Relaxed surfaces of BeSiN2 (Pca21)

Miller indices refer to the conventional cell with roughly a = 5.0 Å, b = 5.7 Å, c = 9.3 Å. A slab's termination, or an adsorbate's site, needn't be the most stable one. Unless it was free, the lattice is the bulk crystal's, which may come from another functional.

A (110) slab (24 Be, 48 N and 24 Si atoms), relaxed in r2SCAN+rVV10:
96
Lattice="7.5783 0 0 0 9.3416 0 0 0 24.6635" pbc="T T F"
N 6.797 1.687 6.919
Be 6.956 0.139 7.057
N 0.829 4.007 7.187
N 0.773 8.695 7.196
Be 0.592 2.355 7.325
Be 0.912 7.145 7.351
N 2.383 6.368 7.553
Si 2.213 4.732 7.709
N 4.072 1.682 7.866
Si 5.663 2.323 7.963
Be 4.124 0.108 8.072
N 5.661 4.04 8.126
N 5.658 8.736 8.116
Si 7.23 4.59 8.317
N 7.267 6.355 8.279
Si 5.785 7.085 8.387
Si 1.342 9.331 8.629
N 1.385 1.731 8.724
Si 2.993 2.286 9.012
N 3.008 4.045 9.029
Si 2.98 7.008 9.031
N 2.964 8.736 9.039
Be 4.631 4.608 9.312
N 4.589 6.407 9.331
Si 6.251 0.067 9.719
N 6.21 1.769 9.665
N 0.255 4.128 9.945
Be 0.251 2.333 9.962
N 0.274 8.774 9.975
Be 0.319 7.049 10.067
Be 1.863 4.674 10.331
N 1.923 6.452 10.309
Be 3.507 0.016 10.632
N 3.488 1.767 10.62
Be 5.141 2.336 10.889
N 5.151 4.107 10.937
N 5.161 8.772 10.934
Be 5.149 7.023 10.992
Si 6.773 4.671 11.201
N 6.776 6.428 11.245
Be 0.818 0.014 11.54
N 0.807 1.776 11.568
Si 2.424 2.337 11.85
N 2.449 4.085 11.859
Si 2.441 7.015 11.878
N 2.437 8.759 11.897
Si 4.065 4.676 12.154
N 4.042 6.42 12.169
Si 5.669 0.005 12.51
N 5.692 1.749 12.494
Si 7.293 2.344 12.786
N 7.297 4.088 12.766
Si 7.31 7.007 12.813
N 7.285 8.756 12.804
Be 1.338 4.684 13.123
N 1.348 6.447 13.096
N 2.958 1.757 13.418
Si 2.961 0 13.463
Be 4.585 2.352 13.672
N 4.573 4.102 13.73
N 4.583 8.778 13.726
Be 4.593 7.007 13.774
Be 6.227 4.687 14.032
N 6.247 6.438 14.043
Be 0.293 0.004 14.332
N 0.233 1.781 14.355
Be 1.837 2.378 14.597
N 1.882 4.103 14.688
Be 1.905 7.004 14.701
N 1.901 8.799 14.719
Si 3.483 4.737 14.945
N 3.524 6.44 14.999
N 5.145 1.736 15.333
Be 5.103 9.279 15.352
Si 6.754 2.337 15.632
N 6.77 4.065 15.624
N 6.726 8.715 15.635
Si 6.741 6.957 15.652
N 0.771 6.402 15.94
Si 0.814 4.66 16.035
Si 3.949 2.415 16.277
Si 2.504 9.261 16.347
N 2.467 1.685 16.385
N 4.077 4.065 16.547
N 4.074 8.711 16.538
Be 5.61 4.779 16.591
Si 4.071 6.994 16.7
N 5.663 6.353 16.798
Si 7.521 0.061 16.955
N 7.351 1.698 17.11
Be 1.244 2.474 17.313
Be 1.564 7.026 17.339
N 1.383 4.024 17.467
N 1.327 8.678 17.476
Be 2.778 4.81 17.606
N 2.937 6.357 17.744

A (010) slab (16 Be, 32 N and 16 Si atoms), relaxed in r2SCAN+rVV10:
64
Lattice="4.9629 0 0 0 9.3416 0 0 0 23.7748" pbc="T T F"
N 3.734 0.635 6.818
N 3.71 5.306 6.818
N 0.4 2.956 6.927
N 2.081 7.627 6.927
Be 3.887 2.201 7.038
Be 3.557 6.872 7.038
Si 0.174 4.589 7.111
Si 2.307 9.26 7.111
Be 4.563 0.008 8.212
Be 2.881 4.679 8.212
N 1.237 0.609 8.263
Si 1.273 2.355 8.273
N 2.911 2.915 8.303
N 1.244 5.279 8.263
Si 1.209 7.026 8.273
N 4.534 7.586 8.303
Si 3.739 2.348 9.74
N 0.428 2.902 9.722
Si 3.706 7.019 9.74
N 2.054 7.572 9.722
Be 2.063 0 9.769
N 3.731 0.602 9.753
Be 0.418 4.67 9.769
N 3.713 5.273 9.753
Si 4.556 0.008 11.162
N 1.238 0.577 11.187
Be 1.254 2.346 11.168
N 2.922 2.937 11.153
Si 2.888 4.679 11.162
N 1.244 5.248 11.187
Be 1.228 7.017 11.168
N 4.522 7.608 11.153
Si 2.075 0.008 12.612
N 3.719 0.577 12.587
Be 3.735 2.346 12.606
N 0.441 2.937 12.622
Si 0.407 4.679 12.612
N 3.725 5.248 12.587
Be 3.709 7.017 12.606
N 2.041 7.608 12.622
Be 4.545 0 14.006
N 1.25 0.602 14.021
Si 1.257 2.348 14.035
Be 2.9 4.67 14.006
N 1.232 5.273 14.021
Si 1.224 7.019 14.035
N 2.909 2.902 14.053
N 4.535 7.572 14.053
N 3.719 0.609 15.512
Si 3.754 2.355 15.502
N 0.429 2.915 15.471
N 3.726 5.279 15.512
Si 3.69 7.026 15.502
N 2.052 7.586 15.471
Be 2.082 0.008 15.563
Be 0.4 4.679 15.563
Be 1.405 2.201 16.736
Si 2.656 4.589 16.664
Be 1.076 6.872 16.736
Si 4.789 9.26 16.664
N 2.882 2.956 16.848
N 4.563 7.627 16.848
N 1.253 0.635 16.957
N 1.229 5.306 16.957

A (100) slab (24 Be, 48 N and 24 Si atoms), relaxed in r2SCAN+rVV10:
96
Lattice="5.7271 0 0 0 9.3416 0 0 0 27.808" pbc="T T F"
N 4.981 6.346 6.852
N 2.112 6.389 6.876
Si 2.13 4.778 7.017
Be 4.982 4.81 6.999
N 0.702 3.84 7.091
Be 3.62 7.221 7.141
Si 0.615 7.047 7.529
N 3.544 4.03 7.651
N 0.702 8.747 7.718
N 3.587 8.766 7.654
Si 0.713 2.329 7.834
Be 3.555 2.37 7.942
N 2.14 1.718 8.442
Si 2.185 9.214 8.405
Be 4.964 9.228 8.375
N 5.001 1.793 8.505
N 0.686 6.438 9.322
Si 3.577 4.728 9.376
N 3.559 6.376 9.527
Be 0.695 4.835 9.678
N 5.004 4.056 10.136
Be 2.136 2.32 10.223
Si 5.013 2.31 10.204
N 2.142 4.083 10.17
Be 2.134 7.031 10.151
Si 4.997 7.022 10.161
N 2.145 8.787 10.158
N 4.995 8.757 10.207
N 3.583 1.744 10.97
N 0.704 1.768 11.008
Be 0.717 9.313 10.967
Si 3.562 9.316 10.984
Si 2.159 4.69 11.848
N 5.04 6.444 11.84
Be 5.01 4.704 11.88
N 2.124 6.417 11.882
N 0.736 4.077 12.644
Si 0.716 2.331 12.662
Be 3.579 2.33 12.662
N 3.572 4.101 12.663
Si 0.713 7.011 12.676
Be 3.584 7.01 12.656
N 0.727 8.754 12.684
N 3.558 8.779 12.655
Si 2.145 0.003 13.489
Be 5.007 0.005 13.467
N 2.134 1.747 13.465
N 5.024 1.773 13.481
Be 0.72 4.676 14.341
Si 3.582 4.673 14.319
N 0.703 6.444 14.327
N 3.593 6.418 14.343
Si 5.015 2.34 15.132
N 5 4.083 15.124
Be 2.148 7.001 15.146
Si 5.011 7.002 15.146
N 2.156 8.772 15.145
Be 2.143 2.339 15.152
N 2.169 4.108 15.153
N 4.991 8.748 15.164
Be 0.717 0.033 15.928
N 3.603 1.746 15.926
Si 3.568 0.02 15.96
N 0.687 1.773 15.968
Si 2.165 4.645 16.824
Be 5.01 4.643 16.841
N 2.144 6.415 16.838
N 5.023 6.439 16.8
Si 0.731 2.351 17.647
N 0.732 4.086 17.601
Si 0.714 6.981 17.604
Be 3.591 6.991 17.585
N 3.585 8.754 17.638
Be 3.593 2.36 17.657
N 3.582 4.117 17.65
N 0.723 8.727 17.672
Be 5.032 0.164 18.13
N 2.168 1.705 18.281
Si 2.15 0.057 18.432
N 5.041 1.767 18.486
N 0.726 6.464 19.303
Si 3.542 4.543 19.403
Be 0.763 4.557 19.433
N 3.588 6.389 19.366
Be 2.172 7.041 19.866
Si 5.014 6.999 19.974
N 5.025 4.076 20.09
N 2.141 4.095 20.154
N 2.183 8.701 20.157
Si 5.112 2.376 20.279
Be 2.107 2.55 20.667
N 5.025 8.511 20.717
Be 0.745 0.14 20.809
Si 3.598 0.107 20.791
N 3.615 1.718 20.932
N 0.747 1.675 20.956
